Relaxed structures: P21/m Ir4Si5(001) on P63/mmc YCuO2(11-20)

3 cells of Ir4Si5(001) on 1 of YCuO2(11-20), with [100] along [1-100]; the film is strained by +4.7% and +3.4% in the plane and −2.0% along its normal. The learned potential PET-MAD placed the film on the substrate, for up to three pairs of terminations. DFT then relaxed up to 6 Å on each side of the interface, with the rest of the substrate held and the rest of the film rigid, and the same atoms of each slab alone.

The interface (22 Cu, 24 Ir, 44 O, 30 Si and 22 Y atoms), relaxed in r2SCAN+rVV10:
142
Lattice="6.0948 0 0 0 11.3472 0 0 0 43.2" pbc="T T F"
O 4.213 1.042 6.797
O 4.219 4.618 6.807
O 1.883 6.714 6.799
O 1.874 10.29 6.81
Cu 4.247 2.83 6.902
Y 6.092 5.678 6.863
Cu 1.859 8.502 6.906
Y 6.092 11.343 6.866
Y 3.046 0 8.365
Y 3.046 5.668 8.366
O 0.992 1.038 8.463
Cu 0.941 2.838 8.504
O 0.99 4.637 8.463
O 5.099 6.71 8.464
Cu 5.145 8.509 8.508
O 5.1 10.308 8.468
O 4.061 1.022 10.211
Cu 4.072 2.836 10.197
O 4.062 4.65 10.214
O 2.033 6.694 10.211
Cu 2.027 8.509 10.195
O 2.033 10.323 10.213
Y 0 0.001 10.257
Y 6.094 5.674 10.257
Y 3.047 0 11.974
O 1.016 1.024 11.974
Cu 1.016 2.837 11.974
O 1.016 4.649 11.974
Y 3.047 5.674 11.974
O 5.079 6.698 11.974
Cu 5.079 8.51 11.974
O 5.079 10.323 11.974
Y 0 0 13.734
O 4.063 1.024 13.734
Cu 4.063 2.837 13.734
O 4.063 4.649 13.734
Y 0 5.674 13.734
O 2.032 6.698 13.734
Cu 2.032 8.51 13.734
O 2.032 10.323 13.734
Y 3.047 0 15.493
O 1.016 1.024 15.493
Cu 1.016 2.837 15.493
O 1.016 4.649 15.493
Y 3.047 5.674 15.493
O 5.079 6.698 15.493
Cu 5.079 8.51 15.493
O 5.079 10.323 15.493
Y 0 0 17.253
O 4.063 1.024 17.253
Cu 4.063 2.837 17.253
O 4.063 4.649 17.253
Y 0 5.674 17.253
O 2.032 6.698 17.253
Cu 2.032 8.51 17.253
O 2.032 10.323 17.253
Y 3.047 0 19.012
O 1.016 1.024 19.012
Cu 1.016 2.837 19.012
O 1.016 4.649 19.012
Y 3.047 5.674 19.012
O 5.079 6.698 19.012
Cu 5.079 8.51 19.012
O 5.079 10.323 19.012
Cu 2.073 8.509 20.725
O 4.063 1.02 20.82
O 4.063 4.652 20.818
Y 0.005 5.691 20.767
O 2.052 6.719 20.765
O 2.052 10.299 20.764
Y 0.005 11.328 20.767
Cu 4.032 2.836 20.853
O 1.097 1.108 22.315
O 1.097 4.561 22.314
Y 3.019 5.721 22.548
Y 3.019 11.295 22.547
O 5.098 6.672 22.616
O 5.099 10.345 22.615
Cu 4.987 8.508 22.786
Cu 1.37 2.835 23.254
Y 0.008 0.46 24.131
Y 0.008 5.208 24.131
Cu 3.748 2.834 24.21
O 1.788 6.719 24.192
O 1.788 10.296 24.191
O 3.973 0.965 24.403
O 3.973 4.703 24.403
Cu 2.948 8.507 24.655
Si 1.309 2.834 25.516
Si 1.544 6.684 25.86
Si 1.544 10.33 25.859
Si 4.099 0.985 26.19
Si 4.099 4.682 26.19
Si 4.477 8.507 26.416
Ir 5.461 2.833 26.935
Ir 1.875 1.016 27.018
Ir 1.875 4.652 27.018
Ir 5.532 6.49 26.96
Ir 5.532 10.524 26.96
Ir 2.098 8.507 27.145
Si 3.262 2.833 28.056
Si 3.292 6.526 28.107
Si 3.292 10.488 28.107
Si 0.227 0.967 28.837
Si 0.227 4.7 28.837
Si 0.267 8.507 28.877
Ir 2.558 0.938 29.746
Ir 5.024 2.833 29.707
Ir 2.558 4.728 29.746
Ir 5.066 6.606 29.712
Ir 5.066 10.409 29.712
Ir 2.571 8.506 29.782
Si 1.237 2.833 30.604
Si 1.268 6.611 30.62
Si 1.268 10.402 30.62
Si 4.401 0.942 31.341
Si 4.401 4.724 31.341
Si 4.401 8.507 31.341
Ir 5.674 2.835 32.435
Ir 5.674 6.618 32.435
Ir 5.674 10.4 32.435
Ir 2.031 0.94 32.481
Ir 2.031 4.723 32.481
Ir 2.031 8.505 32.481
Si 3.336 2.833 32.98
Si 3.336 6.615 32.98
Si 3.336 10.397 32.98
Si 0.063 0.945 33.974
Si 0.063 4.728 33.974
Si 0.063 8.51 33.974
Si 2.886 0.944 34.762
Si 2.886 4.726 34.762
Si 2.886 8.508 34.762
Ir 4.332 2.834 35.083
Ir 4.332 6.616 35.083
Ir 4.332 10.399 35.083
Ir 0.969 0.947 36.123
Ir 0.969 4.73 36.123
Ir 0.969 8.512 36.123
Si 2.314 2.839 36.427
Si 2.314 6.622 36.427
Si 2.314 10.404 36.427

The strained slab of P21/m Ir4Si5(001) alone (24 Ir and 30 Si atoms), relaxed in r2SCAN+rVV10:
54
Lattice="6.0948 0 0 0 11.3472 0 0 0 24" pbc="T T F"
Si 1.347 2.834 6.747
Si 1.347 6.616 6.747
Si 1.347 10.399 6.747
Si 4.285 0.944 7.354
Si 4.285 4.726 7.354
Si 4.285 8.508 7.354
Ir 1.987 0.943 7.895
Ir 5.495 2.835 7.937
Ir 1.987 4.725 7.895
Ir 5.495 6.617 7.937
Ir 1.987 8.508 7.895
Ir 5.495 10.4 7.937
Si 3.22 2.834 9.064
Si 3.22 6.617 9.064
Si 3.22 10.399 9.064
Si 0.236 0.942 9.76
Si 0.236 4.724 9.76
Si 0.236 8.507 9.76
Ir 2.535 0.943 10.639
Ir 5.034 2.833 10.632
Ir 2.535 4.725 10.639
Ir 5.034 6.615 10.632
Ir 2.535 8.508 10.639
Ir 5.034 10.398 10.632
Si 1.232 2.834 11.559
Si 1.232 6.617 11.559
Si 1.232 10.399 11.559
Si 4.368 0.942 12.255
Si 4.368 4.725 12.255
Si 4.368 8.507 12.255
Ir 5.641 2.836 13.349
Ir 5.641 6.618 13.349
Ir 5.641 10.401 13.349
Ir 1.998 0.941 13.395
Ir 1.998 4.723 13.395
Ir 1.998 8.505 13.395
Si 3.303 2.833 13.894
Si 3.303 6.615 13.894
Si 3.303 10.398 13.894
Si 0.03 0.946 14.887
Si 0.03 4.728 14.887
Si 0.03 8.51 14.887
Si 2.853 0.944 15.676
Si 2.853 4.727 15.676
Si 2.853 8.509 15.676
Ir 4.299 2.834 15.997
Ir 4.299 6.617 15.997
Ir 4.299 10.399 15.997
Ir 0.936 0.948 17.037
Ir 0.936 4.73 17.037
Ir 0.936 8.512 17.037
Si 2.281 2.84 17.341
Si 2.281 6.622 17.341
Si 2.281 10.405 17.341

The interface (22 Cu, 24 Ir, 44 O, 30 Si and 22 Y atoms), relaxed in r2SCAN+rVV10:
142
Lattice="6.0948 0 0 0 11.3472 0 0 0 43.2" pbc="T T F"
O 4.213 1.042 6.798
O 4.219 4.618 6.808
O 1.883 6.714 6.8
O 1.874 10.29 6.811
Cu 4.247 2.83 6.903
Y 6.092 5.678 6.864
Cu 1.859 8.502 6.907
Y 6.092 11.343 6.866
Y 3.046 0 8.366
Y 3.046 5.668 8.366
O 0.992 1.038 8.464
Cu 0.941 2.838 8.505
O 0.99 4.637 8.464
O 5.099 6.71 8.465
Cu 5.145 8.509 8.509
O 5.1 10.308 8.469
O 4.061 1.022 10.212
Cu 4.072 2.836 10.198
O 4.062 4.65 10.215
O 2.033 6.694 10.212
Cu 2.027 8.509 10.196
O 2.033 10.323 10.214
Y 0 0.001 10.258
Y 6.094 5.674 10.258
Y 3.047 0 11.975
O 1.016 1.024 11.975
Cu 1.016 2.837 11.975
O 1.016 4.649 11.975
Y 3.047 5.674 11.975
O 5.079 6.698 11.975
Cu 5.079 8.51 11.975
O 5.079 10.323 11.975
Y 0 0 13.735
O 4.063 1.024 13.735
Cu 4.063 2.837 13.735
O 4.063 4.649 13.735
Y 0 5.674 13.735
O 2.032 6.698 13.735
Cu 2.032 8.51 13.735
O 2.032 10.323 13.735
Y 3.047 0 15.494
O 1.016 1.024 15.494
Cu 1.016 2.837 15.494
O 1.016 4.649 15.494
Y 3.047 5.674 15.494
O 5.079 6.698 15.494
Cu 5.079 8.51 15.494
O 5.079 10.323 15.494
Y 0 0 17.253
O 4.063 1.024 17.253
Cu 4.063 2.837 17.253
O 4.063 4.649 17.253
Y 0 5.674 17.253
O 2.032 6.698 17.253
Cu 2.032 8.51 17.253
O 2.032 10.323 17.253
Y 3.047 0 19.013
O 1.016 1.024 19.013
Cu 1.016 2.837 19.013
O 1.016 4.649 19.013
Y 3.047 5.674 19.013
O 5.079 6.698 19.013
Cu 5.079 8.51 19.013
O 5.079 10.323 19.013
Cu 4.173 2.836 20.626
O 4.133 1.041 20.695
O 4.134 4.63 20.693
Y 0.021 5.758 20.776
O 2.094 6.688 20.82
O 2.094 10.33 20.818
Y 0.021 11.261 20.776
Cu 2.145 8.509 20.922
Y 3.083 0.286 22.527
O 0.957 1.028 22.499
O 0.956 4.641 22.497
Y 3.082 5.381 22.526
Cu 0.898 2.835 22.576
O 4.999 6.697 22.566
Cu 4.882 8.508 22.618
O 5.001 10.319 22.565
Cu 2.218 8.506 23.691
O 4.359 1.326 23.95
O 4.359 4.341 23.949
O 1.995 6.703 24.045
O 1.995 10.31 24.045
Y 6.008 5.687 24.257
Y 6.009 11.328 24.257
Cu 5.459 2.834 24.635
Si 1.716 2.832 25.618
Si 2.407 6.603 25.727
Si 2.407 10.408 25.727
Ir 3.41 1.184 25.959
Ir 3.41 4.48 25.959
Ir 3.773 8.506 26.084
Ir 0.249 6.728 27.039
Ir 0.249 10.284 27.038
Ir 5.976 2.832 27.102
Si 1.548 0.96 27.424
Si 1.548 4.704 27.424
Si 1.779 8.506 27.365
Si 4.226 0.982 28.162
Si 4.226 4.682 28.162
Si 4.487 8.505 28.277
Si 1.052 2.833 29.177
Si 1.128 6.611 29.197
Si 1.127 10.402 29.197
Ir 2.376 0.959 29.729
Ir 4.837 2.831 29.743
Ir 2.376 4.707 29.73
Ir 4.874 6.572 29.698
Ir 2.435 8.507 29.695
Ir 4.874 10.439 29.698
Si 0.053 0.942 30.836
Si 0.053 4.724 30.836
Si 0.053 8.506 30.836
Si 3.208 2.816 31.545
Si 3.208 6.598 31.545
Si 3.208 10.38 31.545
Ir 1.908 0.928 32.431
Ir 5.514 2.822 32.427
Ir 1.908 4.711 32.431
Ir 5.514 6.605 32.427
Ir 1.908 8.493 32.431
Ir 5.514 10.387 32.427
Si 4.224 0.931 33.333
Si 4.224 4.713 33.333
Si 4.224 8.495 33.333
Si 1.234 2.822 34.036
Si 1.234 6.604 34.036
Si 1.234 10.387 34.036
Ir 5.024 2.827 35.12
Ir 5.024 6.61 35.12
Ir 5.024 10.392 35.12
Ir 2.483 0.93 35.165
Ir 2.483 4.712 35.165
Ir 2.483 8.495 35.165
Si 0.161 0.937 35.716
Si 0.161 4.72 35.716
Si 0.161 8.502 35.716
Si 3.085 2.823 36.423
Si 3.085 6.605 36.423
Si 3.085 10.387 36.423

The strained slab of P21/m Ir4Si5(001) alone (24 Ir and 30 Si atoms), relaxed in r2SCAN+rVV10:
54
Lattice="6.0948 0 0 0 11.3472 0 0 0 24" pbc="T T F"
Si 1.898 2.829 6.607
Si 2.208 6.569 6.731
Si 2.221 10.433 6.735
Ir 3.402 1.083 6.985
Ir 3.399 4.578 6.984
Ir 3.499 8.496 6.99
Ir 0.01 2.827 8.077
Ir 0.177 6.638 8.057
Ir 0.185 10.365 8.056
Si 1.528 0.97 8.378
Si 1.525 4.687 8.378
Si 1.62 8.5 8.375
Si 4.34 0.95 9.127
Si 4.338 4.706 9.126
Si 4.392 8.501 9.15
Si 1.064 2.829 10.157
Si 1.1 6.609 10.162
Si 1.101 10.394 10.164
Ir 2.389 0.951 10.652
Ir 4.833 2.828 10.705
Ir 2.389 4.707 10.652
Ir 4.845 6.594 10.679
Ir 2.411 8.501 10.656
Ir 4.845 10.407 10.678
Si 0.041 0.936 11.794
Si 0.041 4.719 11.794
Si 0.041 8.501 11.794
Si 3.195 2.81 12.503
Si 3.195 6.593 12.503
Si 3.195 10.375 12.503
Ir 1.896 0.923 13.389
Ir 5.502 2.817 13.385
Ir 1.896 4.706 13.389
Ir 5.502 6.599 13.385
Ir 1.896 8.488 13.389
Ir 5.502 10.382 13.385
Si 4.212 0.926 14.291
Si 4.212 4.708 14.291
Si 4.212 8.49 14.291
Si 1.221 2.817 14.994
Si 1.221 6.599 14.994
Si 1.221 10.382 14.994
Ir 2.47 0.925 16.123
Ir 5.011 2.822 16.078
Ir 2.47 4.707 16.123
Ir 5.011 6.604 16.078
Ir 2.47 8.489 16.123
Ir 5.011 10.387 16.078
Si 0.149 0.932 16.674
Si 0.149 4.714 16.674
Si 0.149 8.497 16.674
Si 3.072 2.818 17.381
Si 3.072 6.6 17.381
Si 3.072 10.382 17.381

The interface (22 Cu, 24 Ir, 44 O, 30 Si and 22 Y atoms), relaxed in r2SCAN+rVV10:
142
Lattice="6.0948 0 0 0 11.3472 0 0 0 43.2" pbc="T T F"
O 4.213 1.042 6.804
O 4.219 4.618 6.814
O 1.883 6.714 6.806
O 1.874 10.29 6.817
Cu 4.247 2.83 6.91
Y 6.092 5.678 6.87
Cu 1.859 8.502 6.913
Y 6.092 11.343 6.873
Y 3.046 0 8.372
Y 3.046 5.668 8.373
O 0.992 1.038 8.47
Cu 0.941 2.838 8.511
O 0.99 4.637 8.47
O 5.099 6.71 8.472
Cu 5.145 8.509 8.515
O 5.1 10.308 8.475
O 4.061 1.022 10.219
Cu 4.072 2.836 10.204
O 4.062 4.65 10.222
O 2.033 6.694 10.219
Cu 2.027 8.509 10.203
O 2.033 10.323 10.22
Y 0 0.001 10.264
Y 6.094 5.674 10.264
Y 3.047 0 11.982
O 1.016 1.024 11.982
Cu 1.016 2.837 11.982
O 1.016 4.649 11.982
Y 3.047 5.674 11.982
O 5.079 6.698 11.982
Cu 5.079 8.51 11.982
O 5.079 10.323 11.982
Y 0 0 13.741
O 4.063 1.024 13.741
Cu 4.063 2.837 13.741
O 4.063 4.649 13.741
Y 0 5.674 13.741
O 2.032 6.698 13.741
Cu 2.032 8.51 13.741
O 2.032 10.323 13.741
Y 3.047 0 15.501
O 1.016 1.024 15.501
Cu 1.016 2.837 15.501
O 1.016 4.649 15.501
Y 3.047 5.674 15.501
O 5.079 6.698 15.501
Cu 5.079 8.51 15.501
O 5.079 10.323 15.501
Y 0 0 17.26
O 4.063 1.024 17.26
Cu 4.063 2.837 17.26
O 4.063 4.649 17.26
Y 0 5.674 17.26
O 2.032 6.698 17.26
Cu 2.032 8.51 17.26
O 2.032 10.323 17.26
Y 3.047 0 19.019
O 1.016 1.024 19.019
Cu 1.016 2.837 19.019
O 1.016 4.649 19.019
Y 3.047 5.674 19.019
O 5.079 6.698 19.019
Cu 5.079 8.51 19.019
O 5.079 10.323 19.019
Y 0.006 0.001 20.777
O 4.058 1.032 20.804
Cu 4.037 2.837 20.814
O 4.058 4.641 20.804
Y 0.006 5.673 20.777
O 2.047 6.7 20.794
O 2.046 10.321 20.794
Cu 2.034 8.51 20.857
O 1.038 1.168 22.383
O 1.038 4.505 22.383
Y 3.01 5.677 22.54
Y 3.009 11.344 22.54
O 5.067 6.653 22.598
Cu 5.119 8.51 22.634
O 5.067 10.367 22.598
Cu 1.362 2.837 23.483
O 1.703 6.695 24.004
Cu 1.645 8.51 23.95
O 1.704 10.326 24.005
Y 0.026 0.363 24.125
Y 0.026 5.31 24.125
Cu 3.673 2.837 24.438
O 4.002 0.879 24.616
O 4.002 4.795 24.616
Ir 1.607 2.837 26.045
Si 3.184 0.935 26.125
Si 3.184 4.739 26.125
Ir 1.79 6.704 26.149
Ir 1.79 10.318 26.149
Si 3.333 8.51 26.391
Si 0.316 0.954 27.103
Si 0.316 4.72 27.104
Si 0.281 8.51 27.138
Si 3.036 2.837 27.928
Si 3.105 6.588 28.072
Si 3.105 10.434 28.072
Ir 4.385 0.988 28.39
Ir 4.385 4.685 28.39
Ir 4.41 8.51 28.516
Ir 0.746 2.836 28.704
Ir 0.768 6.626 28.703
Ir 0.769 10.394 28.703
Si 2.077 0.968 29.697
Si 2.077 4.706 29.696
Si 2.064 8.511 29.728
Si 5.183 2.836 30.434
Si 5.199 6.61 30.453
Si 5.199 10.41 30.453
Ir 3.9 0.944 31.293
Ir 1.406 2.841 31.339
Ir 3.9 4.727 31.293
Ir 1.406 6.623 31.339
Ir 3.9 8.509 31.293
Ir 1.406 10.405 31.339
Si 0.126 0.948 32.179
Si 0.126 4.731 32.179
Si 0.126 8.513 32.179
Si 3.281 2.837 32.886
Si 3.281 6.619 32.886
Si 3.281 10.402 32.886
Ir 4.599 0.946 33.938
Ir 4.599 4.729 33.938
Ir 4.599 8.511 33.938
Ir 0.901 2.836 34.144
Ir 0.901 6.619 34.144
Ir 0.901 10.401 34.144
Si 2.224 0.946 34.525
Si 2.224 4.728 34.525
Si 2.224 8.511 34.525
Si 4.959 2.84 35.483
Si 4.959 6.622 35.483
Si 4.959 10.405 35.483
Si 2.047 2.839 36.327
Si 2.047 6.621 36.327
Si 2.047 10.403 36.327
Ir 3.427 0.946 36.463
Ir 3.427 4.729 36.463
Ir 3.427 8.511 36.463

The strained slab of P21/m Ir4Si5(001) alone (24 Ir and 30 Si atoms), relaxed in r2SCAN+rVV10:
54
Lattice="6.0948 0 0 0 11.3472 0 0 0 24" pbc="T T F"
Ir 1.824 2.837 6.84
Ir 1.824 6.62 6.84
Ir 1.824 10.402 6.84
Si 3.207 0.946 6.94
Si 3.207 4.728 6.94
Si 3.207 8.511 6.94
Si 0.288 0.945 7.765
Si 0.288 4.727 7.765
Si 0.288 8.51 7.765
Si 3.054 2.837 8.748
Si 3.054 6.619 8.748
Si 3.054 10.401 8.748
Ir 4.368 0.945 9.138
Ir 4.368 4.728 9.138
Ir 4.368 8.51 9.138
Ir 0.692 2.835 9.382
Ir 0.692 6.618 9.382
Ir 0.692 10.4 9.382
Si 2.017 0.944 10.396
Si 2.017 4.726 10.396
Si 2.017 8.508 10.396
Si 5.151 2.832 11.127
Si 5.151 6.614 11.127
Si 5.151 10.397 11.127
Ir 3.854 0.94 11.979
Ir 1.361 2.836 12.025
Ir 3.854 4.722 11.979
Ir 1.361 6.618 12.025
Ir 3.854 8.504 11.979
Ir 1.361 10.4 12.025
Si 0.08 0.943 12.865
Si 0.08 4.726 12.865
Si 0.08 8.508 12.865
Si 3.235 2.832 13.572
Si 3.235 6.614 13.572
Si 3.235 10.397 13.572
Ir 4.553 0.942 14.625
Ir 4.553 4.724 14.625
Ir 4.553 8.506 14.625
Ir 0.855 2.831 14.831
Ir 0.855 6.614 14.831
Ir 0.855 10.396 14.831
Si 2.178 0.941 15.211
Si 2.178 4.723 15.211
Si 2.178 8.506 15.211
Si 4.914 2.835 16.169
Si 4.914 6.617 16.169
Si 4.914 10.4 16.169
Si 2.001 2.834 17.014
Si 2.001 6.616 17.014
Si 2.001 10.399 17.014
Ir 3.382 0.941 17.149
Ir 3.382 4.724 17.149
Ir 3.382 8.506 17.149
